Relaxed surfaces of ThAuH (Cmcm)

Miller indices refer to the conventional cell with roughly a = 4.0 Å, b = 12.4 Å, c = 4.4 Å. A slab's termination, or an adsorbate's site, needn't be the most stable one. Unless it was free, the lattice is the bulk crystal's, which may come from another functional.

A (021) slab (8 Au, 8 H and 8 Th atoms), relaxed in r2SCAN:
24
Lattice="3.9467 0 0 -1.9733 7.6265 0 0 0 29.1887" pbc="T T F"
Au 0 3.63 7.842
H 0 7.035 8.299
H 0 0.507 8.803
Th 1.973 5.823 9.07
Th 1.973 1.577 9.468
Au 0 3.715 10.657
Au 0 6.528 11.27
H 1.973 1.944 11.907
Th 0 0.881 12.733
Th 1.973 4.211 12.964
H 0 3.125 13.72
Au 0 6.274 14.107
Au 1.973 1.352 15.082
H 1.973 4.501 15.469
Th 0 3.415 16.224
Th 1.973 6.746 16.456
H 0 5.682 17.282
Au 1.973 1.098 17.919
Au 1.973 3.912 18.532
Th 0 6.05 19.721
Th 0 1.803 20.119
H 1.973 7.12 20.386
H 1.973 0.592 20.889
Au 1.973 3.997 21.347

A (130) slab (10 Au, 10 H and 10 Th atoms), relaxed in r2SCAN:
30
Lattice="4.3788 0 0 0 8.6044 0 0 0 28.4396" pbc="T T F"
H 3.284 5.166 7.729
H 1.095 6.45 7.655
Au 1.095 0.806 8.177
Th 1.095 4.263 8.483
Th 3.284 7.343 8.64
Au 3.284 2.275 9.105
H 1.095 3.691 10.675
Au 1.095 6.563 10.681
Th 1.095 1.373 11.235
Th 3.284 4.592 11.609
Au 3.284 7.919 11.86
H 3.284 2.242 12.064
H 1.095 0.959 13.574
Au 1.095 3.866 13.628
Th 1.095 7.255 14.042
Th 3.284 1.808 14.398
Au 3.284 5.196 14.811
H 3.284 8.104 14.866
H 1.095 6.821 16.376
Au 1.095 1.144 16.579
Th 1.095 4.47 16.83
Th 3.284 7.69 17.205
Au 3.284 2.5 17.759
H 3.284 5.371 17.765
Au 1.095 6.788 19.335
Th 1.095 1.72 19.8
Th 3.284 4.8 19.957
Au 3.284 8.257 20.263
H 1.095 3.897 20.711
H 3.284 2.612 20.784

A (041) slab (10 Au, 10 H and 10 Th atoms), relaxed in r2SCAN:
30
Lattice="3.9467 0 0 -1.9733 10.7557 0 0 0 27.1407" pbc="T T F"
H 0 4.594 7.782
H 1.973 5.794 7.767
Au 0 1.229 8.406
Th 0 6.932 8.434
Au 1.973 9.223 8.563
Th 1.973 3.674 8.828
H 0 8.18 10.453
Th 0 10.663 10.661
Au 0 5.073 10.804
Au 0 2.259 11.052
Th 1.973 7.425 11.561
H 1.973 9.858 11.648
H 1.973 0.987 12.929
Th 1.973 3.418 13.105
Au 0 5.734 13.57
Au 0 8.647 13.571
Th 0 0.207 14.036
H 0 2.638 14.212
H 1.973 4.523 15.493
Th 1.973 6.956 15.58
Au 1.973 1.366 16.089
Au 0 9.308 16.337
Th 0 3.718 16.48
H 0 6.2 16.688
Th 1.973 10.707 18.312
Au 1.973 5.157 18.578
Au 1.973 2.396 18.735
Th 0 7.448 18.707
H 1.973 8.587 19.374
H 0 9.786 19.359

A (111) slab (20 Au, 20 H and 20 Th atoms), relaxed in r2SCAN:
60
Lattice="5.8949 0 0 2.6423 12.8278 0 0 0 29.913" pbc="T T F"
H 1.823 3.48 8.067
H 5.152 3.607 8.103
Au 0.438 1.022 8.836
Au 1.806 7.924 8.867
Th 3.538 2.373 8.992
Th 4.818 8.662 9.179
Th 6.504 4.756 9.466
Au 4.953 11.824 9.475
Au 3.496 5.721 9.669
Th 7.853 11.137 9.712
H 2.038 3.183 10.51
H 5.139 3.152 10.559
H 3.494 9.601 10.802
H 6.41 9.555 10.769
Au 3.681 0.633 11.47
Au 5.059 7.067 11.645
Th 0.801 1.639 11.784
Th 2.111 8.005 11.886
Th 3.792 4.12 12.33
Th 5.063 10.537 12.438
Au 6.745 5.018 12.541
Au 8.006 11.493 12.654
H 2.475 2.488 13.46
H 5.361 2.583 13.46
H 3.72 8.893 13.546
H 6.674 8.991 13.571
Au 1.132 0.046 14.433
Au 2.384 6.412 14.484
Th 4.07 0.971 14.607
Th 5.353 7.373 14.722
Th 1.152 3.445 15.191
Th 2.435 9.847 15.306
Au 4.122 4.406 15.429
Au 5.373 10.772 15.48
H 5.726 1.827 16.342
H 2.785 1.925 16.367
H 7.039 8.234 16.453
H 4.03 8.33 16.453
Au 7.037 12.152 17.259
Au 5.656 5.8 17.372
Th 1.442 0.281 17.475
Th 2.714 6.698 17.583
Th 4.394 2.813 18.027
Th 5.704 9.179 18.129
Au 1.446 3.751 18.268
Au 2.824 10.185 18.443
H 3.011 1.216 19.111
H 5.99 1.263 19.144
H 4.467 7.635 19.403
H 7.261 7.666 19.354
Au 3.009 5.097 20.244
Th 7.189 12.508 20.201
Th 5.896 6.061 20.447
Au 4.195 11.822 20.438
Th 1.688 2.156 20.734
Th 2.967 8.445 20.921
Au 4.7 2.894 21.046
Au 6.067 9.796 21.077
H 7.248 7.211 21.81
H 4.682 7.337 21.846

A (131) slab (10 Au, 10 H and 10 Th atoms), relaxed in r2SCAN:
30
Lattice="5.8949 0 0 -1.9314 7.6372 0 0 0 26.1569" pbc="T T F"
Th 3.373 6.561 8.094
Au 0.421 7.377 8.178
Au 0.459 1.852 8.262
H 2.155 4.557 8.268
H 4.707 4.626 8.263
Th 3.502 2.738 8.829
Th 0.539 4.899 10.043
Au 3.766 0.292 10.585
H 2.107 3.021 10.608
H 5.077 2.987 10.579
Au 3.501 5.675 10.876
Th 0.829 1.114 11.183
Th 3.807 3.172 12.609
H 2.434 1.257 13.038
Au 0.839 3.961 13.018
H 5.392 1.317 13.119
Au -0.839 6.249 13.139
Th 2.088 7.038 13.548
Th 1.102 1.459 14.974
Au 2.394 4.536 15.281
H 3.788 7.19 15.549
Au 4.06 2.282 15.572
H 0.818 7.224 15.578
Th -0.539 5.311 16.114
Th 2.392 7.472 17.328
Au 1.472 0.721 17.895
H 1.188 5.585 17.894
H 3.74 5.653 17.889
Au -0.421 2.833 17.979
Th 2.522 3.65 18.063

A (110) slab (8 Au, 8 H and 8 Th atoms), relaxed in r2SCAN with the first 9 atoms held:
24
Lattice="4.3788 0 0 0 6.5486 0 0 0 29.985" pbc="T T F"
Au 3.284 0.253 12.109
H 1.095 2.43 12.797
Th 3.284 3.581 13.161
Th 1.095 0.589 14.285
H 3.284 1.74 14.649
Au 1.095 3.917 15.336
Au 3.284 5.612 15.872
H 1.095 1.241 16.56
Th 3.284 2.392 16.924
Au 1.095 6.43 8.12
Au 3.284 1.689 8.406
H 1.095 3.66 9.103
Th 3.284 4.723 9.418
Th 1.095 1.818 10.53
H 3.284 2.947 10.923
Au 1.095 5.117 11.597
Th 1.095 5.915 18.017
H 3.284 0.483 18.387
Au 1.095 2.547 19.187
Au 3.284 4.318 19.556
Th 3.284 0.955 20.62
H 1.095 6.509 20.569
Th 1.095 4.488 21.553
H 3.284 5.7 22.197

A (011) slab (10 Au, 10 H and 10 Th atoms), relaxed in r2SCAN:
30
Lattice="3.9467 0 0 0 13.2338 0 0 0 25.362" pbc="T T F"
Au 0 4.653 8.067
Th 0 10.368 8.455
H 1.973 2.67 8.721
H 1.973 9.314 8.851
Th 0 1.512 9.133
Au 0 7.267 9.21
Au 1.973 12.315 9.468
Th 1.973 4.462 10.316
H 0 3.273 10.726
H 0 10.028 10.672
Th 1.973 8.682 11.097
Au 1.973 1.209 11.388
Au 0 6.142 11.923
Th 0 11.961 12.129
H 1.973 10.664 12.526
H 1.973 4.018 12.836
Th 0 2.722 13.233
Au 0 8.541 13.439
Au 1.973 0.24 13.974
Th 1.973 6 14.265
H 0 11.409 14.636
H 0 4.654 14.69
Th 1.973 10.22 15.046
Au 1.973 2.368 15.894
Au 0 7.415 16.152
Th 0 13.171 16.229
H 1.973 5.369 16.511
H 1.973 12.012 16.641
Th 0 4.314 16.907
Au 0 10.029 17.295

A (100) slab (12 Au, 12 H and 12 Th atoms), relaxed in r2SCAN:
36
Lattice="4.3788 0 0 0 12.4883 0 0 0 25.4867" pbc="T T F"
H 1.095 2.944 7.768
H 3.284 9.545 7.768
Au 3.284 5.29 7.89
Au 1.095 7.198 7.89
Th 3.284 1.908 7.984
Th 1.095 10.581 7.984
Th 1.095 4.33 9.728
Th 3.284 8.158 9.728
Au 1.095 0.873 9.772
H 3.284 3.16 9.843
H 1.095 9.328 9.843
Au 3.284 11.615 9.772
H 1.095 3.058 11.747
Au 3.284 5.355 11.689
Au 1.095 7.133 11.689
H 3.284 9.43 11.747
Th 3.284 1.83 11.797
Th 1.095 10.659 11.797
H 3.284 3.186 13.74
Th 1.095 4.415 13.69
Th 3.284 8.074 13.69
H 1.095 9.303 13.74
Au 1.095 0.889 13.797
Au 3.284 11.599 13.797
H 1.095 3.084 15.644
H 3.284 9.404 15.644
Au 3.284 5.371 15.715
Au 1.095 7.117 15.715
Th 3.284 1.914 15.759
Th 1.095 10.574 15.759
Th 1.095 4.337 17.503
Th 3.284 8.152 17.503
Au 1.095 0.954 17.596
Au 3.284 11.535 17.596
H 3.284 3.301 17.719
H 1.095 9.188 17.719

A (101) slab (16 Au, 16 H and 16 Th atoms), relaxed in r2SCAN:
48
Lattice="5.8949 0 0 0 12.4883 0 0 0 28.8123" pbc="T T F"
H 5.134 2.966 8.294
Au 3.645 0.827 9.54
Th 0.754 1.841 9.546
Th 3.74 4.264 9.513
Au 0.715 5.308 9.514
H 4.167 9.275 9.464
Au 2.626 7.162 10.531
Au 5.734 11.489 10.474
Th 2.783 10.563 10.639
Th 5.618 8.094 10.656
H 2.316 3.049 10.887
H 5.263 3.104 10.875
H 1.33 9.293 12.061
H 4.262 9.376 12.075
Au 3.968 5.312 12.294
Au 0.996 0.907 12.356
Th 3.959 1.856 12.393
Th 1.011 4.375 12.365
Au 5.783 7.101 13.538
Th 2.865 8.047 13.508
Th 5.834 10.636 13.477
Au 2.87 11.618 13.51
H 2.591 3.16 13.848
H 5.556 3.072 13.862
H 4.524 9.329 14.965
H 1.559 9.417 14.951
Au 4.245 0.871 15.302
Th 1.282 1.852 15.336
Th 4.25 4.441 15.304
Au 1.332 5.387 15.274
Th 0.21 8.114 16.448
Th 3.157 10.633 16.419
Au 3.148 7.176 16.518
Au 0.224 11.582 16.456
H 2.854 3.113 16.737
H 5.786 3.195 16.751
H 1.852 9.384 17.937
H 4.799 9.439 17.926
Th 4.333 1.925 18.173
Th 1.498 4.395 18.156
Au 1.382 0.999 18.339
Au 4.49 5.327 18.281
H 2.948 3.214 19.348
Au 0.505 7.18 19.298
Th 3.375 8.224 19.299
Th 0.466 10.647 19.267
Au 3.47 11.661 19.273
H 1.981 9.523 20.518

A (110) slab (16 Au, 16 H and 16 Th atoms), relaxed in r2SCAN:
48
Lattice="4.3788 0 0 0 13.0971 0 0 0 31.2087" pbc="T T F"
Au 1.095 6.596 8.099
Au 3.284 8.403 8.426
H 1.095 3.75 8.941
H 1.095 10.451 9.149
Th 3.284 4.935 9.438
H 3.284 2.612 9.459
Th 3.284 11.366 9.652
Th 1.095 2.029 10.514
Th 1.095 8.501 10.541
H 3.284 9.573 10.998
Au 1.095 5.154 11.572
Au 1.095 11.797 11.666
Au 3.284 0.463 11.954
Au 3.284 6.871 12.034
H 1.095 2.506 12.758
H 1.095 9.065 12.838
Th 3.284 3.662 13.199
Th 3.284 10.212 13.239
Th 1.095 0.633 14.24
Th 1.095 7.191 14.262
H 3.284 1.752 14.62
H 3.284 8.302 14.64
Au 1.095 3.884 15.358
Au 1.095 10.476 15.394
Au 3.284 5.602 15.815
Au 3.284 12.194 15.851
H 1.095 1.229 16.589
H 1.095 7.776 16.568
Th 3.284 8.887 16.946
Th 3.284 2.348 16.969
Th 1.095 5.866 17.969
Th 1.095 12.416 18.01
H 3.284 7.013 18.371
H 3.284 0.475 18.451
Au 1.095 9.207 19.175
Au 1.095 2.517 19.254
Au 3.284 4.281 19.543
Au 3.284 10.924 19.637
H 1.095 6.505 20.21
Th 3.284 0.952 20.695
Th 3.284 7.577 20.668
Th 1.095 4.712 21.557
H 1.095 0.369 21.75
Th 1.095 11.143 21.771
H 3.284 5.626 22.06
H 3.284 12.328 22.268
Au 1.095 7.675 22.783
Au 3.284 9.482 23.109
